Relaxed structures: R-3m Ba3As2O8(01-12) on I-42d CuInS2(110)

2 cells of Ba3As2O8(01-12) on 2 of CuInS2(110), with [01-1-1] along [1-10]; the film is strained by −0.4% and −3.5% in the plane and +1.5% along its normal. The learned potential PET-MAD placed the film on the substrate, for up to three pairs of terminations. DFT then relaxed up to 6 Å on each side of the interface, with the rest of the substrate held and the rest of the film rigid, and the same atoms of each slab alone.

The interface (16 As, 24 Ba, 24 Cu, 24 In, 64 O and 48 S atoms), relaxed in r2SCAN+rVV10:
200
Lattice="4.4591 6.3681 0 -9.0945 6.3681 0 0 0 56" pbc="T T F"
S 1.046 3.769 7.355
S -1.272 10.137 7.355
S -1.075 0.843 7.478
S -3.393 7.211 7.478
In -5.427 5.997 8.087
In 1.35 5.997 8.087
Cu -0.854 2.984 8.155
Cu -3.172 9.352 8.155
Cu -4.719 3.312 9.337
Cu 2.058 3.312 9.337
S -2.435 3.916 9.424
S -4.753 10.284 9.424
In -9.027 6.399 9.504
In -2.251 6.399 9.504
S -6.765 7.344 9.644
S 0.012 7.344 9.644
S -5.639 4.064 11.329
S 1.138 4.064 11.329
In -1.183 3.179 11.438
Cu -5.688 6.367 11.438
Cu 1.089 6.367 11.438
In -3.501 9.547 11.438
S -3.504 7.072 11.563
S 3.273 7.072 11.563
S -6.908 7.072 13.275
S -0.131 7.072 13.275
Cu 0 0 13.388
In -4.547 3.184 13.388
In 2.229 3.184 13.388
Cu -2.318 6.368 13.388
S -2.231 4.072 13.501
S -4.549 10.441 13.501
S -1.072 0.888 15.219
S -3.39 7.256 15.219
Cu -1.159 3.184 15.332
In -5.706 6.368 15.332
In 1.071 6.368 15.332
Cu -3.477 9.552 15.332
S 1.028 3.888 15.444
S -1.29 10.256 15.444
S -2.36 3.888 17.162
S -4.678 10.256 17.162
In 0 0 17.275
Cu -4.547 3.184 17.275
Cu 2.23 3.184 17.275
In -2.318 6.368 17.275
S -6.778 7.256 17.388
S -0.001 7.257 17.388
S -5.619 4.072 19.106
S 1.157 4.073 19.106
In -1.159 3.184 19.219
Cu -5.706 6.368 19.219
Cu 1.071 6.368 19.219
In -3.477 9.552 19.219
S -3.519 7.072 19.331
S 3.257 7.072 19.331
S -6.908 7.072 21.049
S -0.131 7.072 21.049
Cu 0 0 21.162
In -4.547 3.184 21.162
In 2.23 3.184 21.162
Cu -2.318 6.368 21.162
S -2.231 4.072 21.275
S -4.549 10.441 21.275
S -1.072 0.888 22.993
S -3.39 7.256 22.993
Cu -1.159 3.184 23.106
In -5.706 6.368 23.106
In 1.071 6.368 23.106
Cu -3.477 9.552 23.106
S 1.028 3.888 23.218
S -1.29 10.256 23.218
S -2.353 3.887 24.928
S -4.742 10.284 24.855
In 0.013 0.03 25.063
Cu -4.54 3.215 25.057
Cu 2.185 3.164 25.076
In -2.328 6.357 25.066
S -0.016 7.28 25.149
S -6.752 7.248 25.181
S -5.686 4.141 26.847
In -3.487 9.449 26.794
S 1.176 4.084 26.92
Cu 1.053 6.366 26.945
In -1.158 3.279 27.023
Cu -5.723 6.465 27.107
S 3.215 7.151 27.076
S -3.476 7.023 27.184
Cu -8.784 6.314 28.424
In -0.139 9.201 28.59
S -4.461 10.431 28.793
S 0.056 6.815 28.936
S -6.822 7.247 28.95
In 2.306 3.302 29.007
S -2.428 4.114 28.981
Cu -2.167 6.405 28.99
O -0.926 9.469 30.58
O 3.766 6.154 30.738
Ba -2.375 1.765 31.014
O 2.026 3.958 31.046
O -2.53 7.176 31.041
Ba -7.109 5.107 31.058
As -1.484 8.307 31.723
As 3.075 5.087 31.829
O -0.169 7.618 32.537
O -0.521 2.28 32.743
O -2.793 3.764 32.697
Ba -0.404 4.952 32.728
O -5.111 5.402 32.728
Ba -4.795 8.013 32.741
O -4.808 10.683 32.715
O -7.29 7.029 32.778
O 2.098 5.943 32.914
O -2.362 9.196 32.872
As 0.745 1.636 33.64
As -3.814 4.766 33.577
O -2.9 6.056 34.188
O 1.601 2.898 34.349
Ba 1.908 8.139 34.658
Ba -2.634 11.321 34.664
O 0.044 0.636 34.831
O -4.468 3.822 34.838
O 0.283 5.888 35.214
O -4.236 9.052 35.217
Ba 2.925 4.766 35.426
Ba -1.628 7.951 35.417
O -1.236 3.651 35.807
O -5.761 6.821 35.804
As -0.353 4.921 36.463
As -4.9 8.105 36.463
O 2.684 6.919 37.158
O 0.458 8.439 37.174
O -1.863 10.103 37.158
O -4.09 11.623 37.174
Ba 0.715 1.606 37.314
Ba -3.832 4.79 37.314
O 0.884 4.329 37.452
O -1.344 5.849 37.468
O -3.664 7.513 37.452
O -5.891 9.033 37.468
As 1.695 7.846 38.163
As -2.852 11.031 38.163
O -1.853 2.721 38.861
O -6.401 5.905 38.861
Ba 2.963 4.82 39.19
Ba -1.585 8.005 39.19
O 1.003 6.887 39.39
O -3.544 10.071 39.39
O 1.404 2.561 39.809
O -3.143 5.745 39.809
Ba -0.557 4.628 40.01
Ba -5.105 7.812 40.01
O -0.196 0.357 40.339
O -4.743 3.541 40.339
As 0.711 1.602 41.037
As -3.836 4.786 41.037
O 1.522 5.12 41.748
O -0.799 6.783 41.732
O -3.026 8.304 41.748
O -5.346 9.967 41.732
Ba 1.691 7.839 41.888
Ba -2.856 11.023 41.888
O -0.28 2.529 42.041
O -2.599 4.194 42.026
O -4.827 5.713 42.041
O -7.147 7.378 42.026
As 2.759 4.527 42.737
As -1.788 7.711 42.737
O 3.632 5.793 43.414
O -0.916 8.977 43.414
Ba -0.522 4.674 43.802
Ba -5.069 7.859 43.802
O 2.095 3.559 43.97
O -2.452 6.743 43.97
O -2.097 2.434 44.409
O -6.645 5.618 44.409
Ba 0.5 1.302 44.543
Ba -4.047 4.486 44.543
O 0.81 6.586 44.894
O -3.737 9.77 44.894
As 1.682 7.828 45.638
As -2.865 11.012 45.638
O 0.262 3.38 46.412
Ba 2.748 4.511 46.394
O -2.002 4.978 46.425
O -4.285 6.564 46.412
Ba -1.799 7.695 46.394
O -6.549 8.162 46.425
O 2.966 7.182 46.524
O 0.637 8.813 46.528
O -1.581 10.366 46.524
O -3.91 11.997 46.528
As -0.697 4.416 47.396
As -5.244 7.6 47.396
O 0.244 5.731 47.824
O -4.303 8.915 47.824
Ba 0.49 1.28 48.15
Ba -4.058 4.464 48.15
O -1.353 3.478 48.643
O -5.901 6.662 48.643

The strained slab of R-3m Ba3As2O8(01-12) alone (16 As, 24 Ba and 64 O atoms), relaxed in r2SCAN+rVV10:
104
Lattice="4.4591 6.3681 0 -9.0945 6.3681 0 0 0 32" pbc="T T F"
O 3.672 6.034 6.962
O -0.875 9.22 6.963
Ba 1.856 8.171 7.441
Ba -2.688 11.356 7.441
O 1.925 3.92 7.728
O -2.634 7.114 7.722
As 3.02 5.088 8.2
As -1.531 8.273 8.198
O -0.587 2.243 9.074
O -2.787 3.828 9.06
O -5.133 5.429 9.074
O -7.334 7.012 9.062
O -0.219 7.591 9.071
O -4.761 10.782 9.077
Ba -0.294 4.885 9.241
Ba -4.844 8.074 9.238
O 2.166 6.12 9.279
O -2.379 9.306 9.28
As 0.709 1.618 9.953
As -3.837 4.803 9.951
O 1.564 2.885 10.675
O -2.98 6.069 10.673
Ba -2.557 1.793 11.063
Ba -7.103 4.977 11.063
O 0.058 0.643 11.194
O -4.488 3.827 11.193
O 0.311 5.908 11.639
O -4.237 9.092 11.639
Ba 2.924 4.783 11.792
Ba -1.624 7.967 11.791
O -1.224 3.675 12.179
O -5.771 6.859 12.18
As -0.354 4.936 12.864
As -4.901 8.12 12.864
O 2.684 6.933 13.559
O 0.457 8.454 13.576
O -1.864 10.117 13.559
O -4.091 11.638 13.576
Ba 0.714 1.621 13.715
Ba -3.833 4.805 13.715
O 0.883 4.343 13.854
O -1.345 5.863 13.869
O -3.664 7.528 13.854
O -5.892 9.047 13.869
As 1.694 7.861 14.565
As -2.853 11.045 14.565
O -1.854 2.736 15.262
O -6.402 5.92 15.262
Ba 2.962 4.835 15.592
Ba -1.585 8.019 15.592
O 1.002 6.902 15.792
O -3.545 10.085 15.792
O 1.403 2.576 16.211
O -3.144 5.76 16.211
Ba -0.558 4.642 16.412
Ba -5.105 7.826 16.412
O -0.197 0.372 16.74
O -4.744 3.556 16.74
As 0.711 1.616 17.438
As -3.837 4.8 17.438
O 1.521 5.134 18.149
O -0.8 6.798 18.133
O -3.026 8.318 18.149
O -5.347 9.982 18.133
Ba 1.69 7.854 18.289
Ba -2.857 11.038 18.289
O -0.281 2.544 18.443
O -2.6 4.208 18.428
O -4.828 5.728 18.443
O -7.148 7.392 18.428
As 2.758 4.542 19.139
As -1.789 7.726 19.139
O 3.631 5.807 19.816
O -0.917 8.991 19.816
Ba -0.523 4.689 20.203
Ba -5.07 7.873 20.203
O 2.094 3.574 20.371
O -2.453 6.758 20.371
O -2.098 2.449 20.81
O -6.645 5.633 20.81
Ba 0.5 1.316 20.944
Ba -4.048 4.5 20.944
O 0.809 6.601 21.296
O -3.738 9.785 21.296
As 1.681 7.843 22.04
As -2.866 11.027 22.04
O 0.261 3.395 22.814
Ba 2.747 4.526 22.795
O -2.003 4.992 22.827
O -4.286 6.579 22.814
Ba -1.8 7.71 22.795
O -6.55 8.177 22.827
O 2.965 7.197 22.925
O 0.636 8.827 22.929
O -1.582 10.381 22.925
O -3.911 12.011 22.929
As -0.698 4.431 23.798
As -5.245 7.615 23.798
O 0.243 5.746 24.226
O -4.304 8.93 24.226
Ba 0.489 1.295 24.551
Ba -4.059 4.479 24.551
O -1.354 3.493 25.044
O -5.902 6.677 25.044
